Relaxed surfaces of LaRhAl2 (Cmcm)

Miller indices refer to the conventional cell with roughly a = 4.2 Å, b = 10.6 Å, c = 7.2 Å. A slab's termination, or an adsorbate's site, needn't be the most stable one. Unless it was free, the lattice is the bulk crystal's, which may come from another functional.

A (010) slab (8 Al, 4 La and 4 Rh atoms), relaxed in RPBE:
16
Lattice="4.3073 0 0 0 7.4046 0 0 0 25.1097" pbc="T T F"
La 0 1.851 7.979
Al 2.154 4.185 9.034
Al 2.154 6.922 9.034
Rh 0 5.553 9.474
Rh 2.154 1.851 10.116
Al 0 0.386 10.807
Al 0 3.316 10.807
La 2.154 5.553 12.01
La 2.154 1.851 13.099
Al 0 4.089 14.302
Al 0 7.018 14.302
Rh 2.154 5.553 14.994
Rh 0 1.851 15.635
Al 2.154 0.483 16.076
Al 2.154 3.22 16.076
La 0 5.553 17.131

A (010) slab with N added as an adsorbate (16 Al, 8 La, 1 N and 8 Rh atoms), relaxed in RPBE with the first 18 atoms held:
33
Lattice="4.3073 7.4046 0 -4.3073 7.4046 0 0 0 25.1097" pbc="T T F"
La 0 1.851 6.729
La 0 9.256 6.729
Al -2.154 4.185 7.784
Al 2.154 4.185 7.784
Al -2.154 6.922 7.784
Al 2.154 6.922 7.784
Rh 0 5.553 8.224
Rh 0 12.958 8.224
Rh -2.154 9.256 8.866
Rh 2.154 9.256 8.866
Al 0 0.386 9.557
Al 0 3.316 9.557
Al 0 7.791 9.557
Al 0 10.721 9.557
La -2.154 5.553 10.76
La 2.154 5.553 10.76
La -2.154 9.256 11.849
La 2.154 9.256 11.849
Al 0.017 4.122 13.119
Al 0.009 7.022 13.08
Al -0.017 11.526 13.119
Al -0.009 14.426 13.08
Rh -2.154 5.555 13.488
Rh 2.154 5.58 13.682
Rh 0.002 1.854 14.386
Rh -0.002 9.259 14.386
Al 2.153 7.884 14.787
Al -2.154 10.683 14.78
Al 2.153 10.654 14.811
Al -2.154 7.928 14.931
La -0.213 5.722 16.068
La 0.212 13.127 16.068
N -2.154 6.728 16.414
